Relaxed structures from a DFT study of these cases:
- bulk wurtzite GaN; stress-free
- bulk bcc Ta; stress-free
- a shorted capacitor of wurtzite GaN (0001) between Ta(110) electrodes; 8 cation planes thick, bcc Ta strained to fit the film, single domain

They can include metastable forms, forms that only their symmetry keeps from distorting, and reference structures, such as a clean host or a free molecule. Many lattices were held, and may come from another functional. Learned potentials proposed many of the starting structures, and made any amorphous part.

A periodic stack of film and electrode (40 Ga, 40 N and 30 Ta atoms), relaxed in r2SCAN+rVV10 with its third lattice vector free:
110
Lattice="0 5.5101 0 -7.9532 2.7551 0 -3.37 -0.0907 32.8745" pbc="T T T"
Ga -6.522 5.473 0.029
Ga -4.76 2.717 0.11
N -3.215 5.493 1.841
N -7.974 2.733 1.942
N -1.58 2.739 1.928
N -6.38 5.488 1.941
N -4.782 2.734 1.982
Ga -1.609 0.901 2.568
Ga -6.403 3.65 2.586
Ga -3.167 3.664 2.559
Ga -7.964 6.426 2.611
Ga -4.785 6.385 2.571
N -1.608 0.898 4.51
N -6.371 3.654 4.521
N -3.182 3.66 4.498
N -7.956 6.408 4.537
N -4.775 6.402 4.507
Ga -7.964 2.738 5.172
Ga -4.773 2.734 5.158
Ga -1.598 2.734 5.169
Ga -6.365 5.489 5.176
Ga -3.189 5.489 5.173
N -7.957 2.734 7.105
N -4.771 2.732 7.097
N -1.593 2.731 7.104
N -6.363 5.489 7.109
N -3.183 5.486 7.106
Ga -1.592 0.895 7.76
Ga -6.364 3.65 7.756
Ga -3.18 3.649 7.76
Ga -7.955 6.407 7.76
Ga -4.772 6.407 7.76
N -1.585 0.899 9.695
N -6.365 3.65 9.691
N -3.177 3.653 9.697
N -7.951 6.409 9.7
N -4.769 6.406 9.697
Ga -4.773 2.737 10.344
Ga -7.952 2.736 10.364
Ga -1.586 2.732 10.357
Ga -6.361 5.484 10.351
Ga -3.171 5.493 10.351
N -7.955 2.734 12.305
N -4.775 2.74 12.274
N -1.584 2.728 12.294
N -6.361 5.475 12.288
N -3.165 5.497 12.288
Ga -3.18 3.652 12.926
Ga -4.769 6.412 12.913
Ga -1.583 0.904 12.977
Ga -6.36 3.639 12.968
Ga -7.946 6.403 12.951
N -3.184 3.657 14.847
N -4.774 6.417 14.832
N -6.371 3.625 14.916
N -7.939 6.396 14.88
N -1.583 0.908 14.951
Ga -6.344 5.48 15.506
Ga -3.198 5.495 15.503
Ga -7.95 2.701 15.604
Ga -4.758 2.722 15.598
Ga -1.598 2.762 15.59
N -6.124 5.406 17.422
N -8.079 2.519 17.559
Ga -4.13 5.356 17.826
Ga -9.56 6.611 17.804
Ga -4.277 2.688 18.035
Ga -6.651 6.954 18.437
Ga -7.109 4.064 18.462
N -9.569 6.259 19.725
N -4.113 5.491 19.764
Ta -3.066 1.909 20.329
Ta -7.918 2.339 20.714
Ta -5.412 3.546 20.675
Ta -8.169 5.169 20.853
N -9.501 3.531 20.96
Ta -2.792 4.58 21.041
Ta -5.547 6.292 20.979
Ta -4.142 2.622 23.128
Ta -9.45 3.544 23.125
Ta -6.824 1.681 23.228
Ta -6.784 4.423 23.225
Ta -4.196 5.368 23.338
Ta -9.446 6.278 23.298
Ta -2.848 1.694 25.621
Ta -8.158 2.611 25.596
Ta -5.491 3.583 25.608
Ta -2.837 4.439 25.64
Ta -8.147 5.354 25.592
Ta -5.527 6.339 25.614
Ta -6.858 1.772 27.968
Ta -9.487 3.549 28.017
Ta -6.878 4.519 27.962
Ta -9.464 6.302 27.993
Ta -4.171 2.621 28.091
Ta -4.177 5.381 28.07
N -4.202 2.618 30.139
N -4.231 5.365 30.124
Ta -8.188 2.629 30.353
Ta -8.156 5.385 30.437
Ta -5.697 1.205 30.51
Ta -5.697 3.965 30.48
Ta -10.7 4.011 30.678
Ta -10.696 6.791 30.677
N -8.927 4.009 31.909
N -8.934 6.759 31.917
N -6.447 2.611 31.974
Ga -6.286 5.393 32.78
Ga -3.735 5.392 32.835
Ga -4.597 2.68 32.865
